Relaxed structures: Li3YAs2

Films of Li3YAs2 were cut with (10-10) or (11-20) faces. Each has the bulk's composition, and bare surfaces. Indices refer to the conventional cell of the ordered crystal (P-3m1). The in-plane lattice was held at the bulk's, and all atoms relaxed.

Li3YAs2 (P-3m1), relaxed in HSE06:
{"group": "P-3m1", "cell": {"a": 4.214, "c": 6.764}, "sites": [["As", "2d", "1/3", "2/3", 0.2485], ["Li", "1a", 0, 0, 0], ["Li", "2d", "1/3", "2/3", 0.8535], ["Y", "1b", 0, 0, 0.5]]}

The (10-10) surface of Li3YAs2 (P-3m1), 10.9 Å film, relaxed in HSE06:
18
Lattice="4.2136 0 0 0 6.7644 0 0 0 22.6846" pbc="T T F"
Li 0 0.769 6.293
As 0 5.104 6.619
Li 2.107 6.518 7.641
Y 2.107 3.594 7.819
As 0 1.697 8.735
Li 0 5.836 8.989
Li 2.107 1.001 9.992
As 2.107 5.118 10.245
Y 0 3.379 11.342
Li 0 6.762 11.342
As 2.107 1.64 12.44
Li 2.107 5.758 12.693
Li 0 0.923 13.695
As 0 5.062 13.949
Y 2.107 3.165 14.866
Li 2.107 0.241 15.044
As 0 1.654 16.066
Li 0 5.99 16.392

The (10-10) surface of Li3YAs2 (P-3m1), 10.9 Å film, relaxed in PBEsol:
18
Lattice="4.1906 0 0 0 6.6938 0 0 0 22.6846" pbc="T T F"
Li 0 0.814 6.28
As 0 5.061 6.644
Li 2.095 6.484 7.658
Y 2.095 3.554 7.844
As 0 1.687 8.757
Li 0 5.766 9.009
Li 2.095 1.005 10.006
As 2.095 5.062 10.246
Y 0 3.344 11.342
Li 0 6.691 11.342
As 2.095 1.626 12.439
Li 2.095 5.683 12.679
Li 0 0.922 13.676
As 0 5.001 13.928
Y 2.095 3.134 14.841
Li 2.095 0.204 15.027
As 0 1.627 16.04
Li 0 5.874 16.404

The (10-10) surface of Li3YAs2 (P-3m1), 10.9 Å film, relaxed in r2SCAN:
18
Lattice="4.2229 0 0 0 6.783 0 0 0 22.6846" pbc="T T F"
Li 0 0.777 6.275
As 0 5.12 6.618
Li 2.111 6.533 7.625
Y 2.111 3.602 7.814
As 0 1.702 8.734
Li 0 5.856 8.984
Li 2.111 1.003 9.99
As 2.111 5.131 10.239
Y 0 3.389 11.342
Li 0 6.78 11.342
As 2.111 1.647 12.445
Li 2.111 5.774 12.695
Li 0 0.922 13.7
As 0 5.075 13.95
Y 2.111 3.175 14.871
Li 2.111 0.244 15.06
As 0 1.657 16.067
Li 0 6 16.409

The (10-10) surface of Li3YAs2 (P-3m1), 10.9 Å film, relaxed in r2SCAN+SOC:
18
Lattice="4.223 0 0 0 6.782 0 0 0 22.6846" pbc="T T F"
Li 0 0.778 6.275
As 0 5.119 6.618
Li 2.112 6.532 7.624
Y 2.112 3.602 7.814
As 0 1.702 8.734
Li 0 5.855 8.984
Li 2.112 1.003 9.99
As 2.112 5.13 10.239
Y 0 3.388 11.342
Li 0 6.779 11.342
As 2.112 1.646 12.445
Li 2.112 5.773 12.695
Li 0 0.922 13.701
As 0 5.074 13.95
Y 2.112 3.175 14.871
Li 2.112 0.244 15.06
As 0 1.657 16.067
Li 0 5.999 16.41

The (11-20) surface of Li3YAs2 (P-3m1), 12.6 Å film, relaxed in HSE06:
36
Lattice="6.7644 0.0007 0 -0.0007 7.2982 0 0 0 23.4836" pbc="T T F"
Li 0.941 0.976 6.165
Li 5.818 6.331 6.165
As 5.101 1.442 6.442
As 1.658 5.865 6.442
Li 6.762 3.654 6.698
Y 3.379 3.653 6.823
Y 3.38 0.004 8.421
Li 6.762 0.005 8.434
As 1.633 2.369 8.53
As 5.125 4.938 8.53
Li 5.757 2.444 8.652
Li 1.001 4.863 8.652
Li 0.978 1.19 10.644
Li 5.781 6.117 10.644
As 5.072 1.234 10.718
As 1.687 6.073 10.718
Y 3.379 3.653 10.771
Li 6.762 3.654 10.761
Y 3.38 0.004 12.713
Li 6.762 0.005 12.722
As 1.687 2.424 12.765
Li 5.781 2.468 12.84
Li 0.977 4.839 12.84
As 5.072 4.883 12.765
Li 1.002 1.214 14.832
Li 5.757 6.093 14.832
As 5.126 1.288 14.954
Li 6.762 3.654 15.05
As 1.633 6.019 14.954
Y 3.379 3.653 15.062
Y 3.38 0.004 16.66
Li 6.762 0.005 16.786
As 1.658 2.216 17.042
As 5.101 5.091 17.042
Li 5.818 2.682 17.319
Li 0.94 4.625 17.319

The (11-20) surface of Li3YAs2 (P-3m1), 12.6 Å film, relaxed in PBEsol:
36
Lattice="6.6938 0.0005 0 -0.0009 7.2584 0 0 0 23.4836" pbc="T T F"
Li 0.965 0.985 6.181
Li 5.723 6.282 6.181
As 5.042 1.429 6.482
As 1.647 5.838 6.482
Li 6.691 3.634 6.711
Y 3.344 3.633 6.85
Li 6.692 0.004 8.438
Y 3.345 0.004 8.454
As 1.617 2.357 8.548
As 5.071 4.91 8.548
Li 5.684 2.435 8.677
Li 1.004 4.831 8.677
Li 0.978 1.183 10.648
Li 5.71 6.084 10.648
As 5.01 1.226 10.725
As 1.678 6.041 10.725
Y 3.344 3.633 10.773
Li 6.691 3.634 10.762
Y 3.344 0.004 12.711
Li 6.691 0.004 12.721
As 1.678 2.412 12.758
Li 5.71 2.455 12.835
Li 0.978 4.812 12.835
As 5.01 4.855 12.758
Li 1.004 1.202 14.807
Li 5.683 6.065 14.807
As 5.072 1.281 14.935
As 1.616 5.986 14.935
Y 3.344 3.634 15.03
Li 6.691 3.634 15.046
Y 3.344 0.004 16.634
Li 6.691 0.005 16.772
As 1.647 2.209 17.002
As 5.041 5.059 17.002
Li 5.723 2.653 17.303
Li 0.965 4.614 17.303

The (11-20) surface of Li3YAs2 (P-3m1), 12.6 Å film, relaxed in r2SCAN:
36
Lattice="6.783 0.0006 0 -0.0007 7.3142 0 0 0 23.4836" pbc="T T F"
Li 0.95 0.979 6.136
Li 5.827 6.344 6.136
As 5.117 1.445 6.438
As 1.66 5.878 6.438
Li 6.78 3.662 6.683
Y 3.389 3.661 6.815
Y 3.389 0.004 8.411
Li 6.781 0.005 8.409
As 1.642 2.376 8.522
As 5.136 4.947 8.522
Li 5.777 2.449 8.647
Li 1.001 4.874 8.647
Li 0.982 1.192 10.637
Li 5.796 6.131 10.637
As 5.086 1.238 10.717
As 1.691 6.085 10.717
Y 3.389 3.661 10.773
Li 6.78 3.662 10.767
Y 3.389 0.004 12.711
Li 6.781 0.005 12.717
As 1.691 2.428 12.767
Li 5.796 2.474 12.846
Li 0.981 4.849 12.846
As 5.086 4.895 12.767
Li 1.001 1.217 14.837
Li 5.776 6.106 14.837
As 5.136 1.29 14.961
As 1.641 6.033 14.961
Y 3.389 3.661 15.072
Li 6.78 3.662 15.075
Y 3.389 0.004 16.669
Li 6.781 0.005 16.8
As 1.661 2.221 17.046
As 5.117 5.102 17.046
Li 5.828 2.687 17.347
Li 0.95 4.636 17.347

The (11-20) surface of Li3YAs2 (P-3m1), 12.6 Å film, relaxed in r2SCAN+SOC:
36
Lattice="6.782 0.0007 0 -0.0007 7.3145 0 0 0 23.4836" pbc="T T F"
Li 0.95 0.979 6.136
Li 5.826 6.344 6.136
As 5.116 1.445 6.438
As 1.66 5.878 6.438
Li 6.779 3.662 6.684
Y 3.388 3.662 6.815
Y 3.389 0.004 8.412
Li 6.78 0.005 8.409
As 1.641 2.376 8.523
As 5.135 4.947 8.523
Li 5.776 2.449 8.647
Li 1 4.874 8.647
Li 0.982 1.192 10.638
Li 5.795 6.131 10.638
As 5.085 1.238 10.717
As 1.691 6.085 10.717
Y 3.388 3.662 10.773
Li 6.779 3.662 10.766
Y 3.389 0.004 12.711
Li 6.78 0.005 12.717
As 1.691 2.428 12.767
Li 5.795 2.474 12.846
Li 0.981 4.85 12.846
As 5.085 4.895 12.767
Li 1.001 1.217 14.837
Li 5.776 6.107 14.837
As 5.135 1.29 14.961
As 1.641 6.033 14.961
Y 3.388 3.662 15.072
Li 6.779 3.662 15.075
Y 3.389 0.004 16.669
Li 6.78 0.005 16.8
As 1.66 2.221 17.045
As 5.116 5.102 17.045
Li 5.826 2.687 17.348
Li 0.95 4.636 17.348
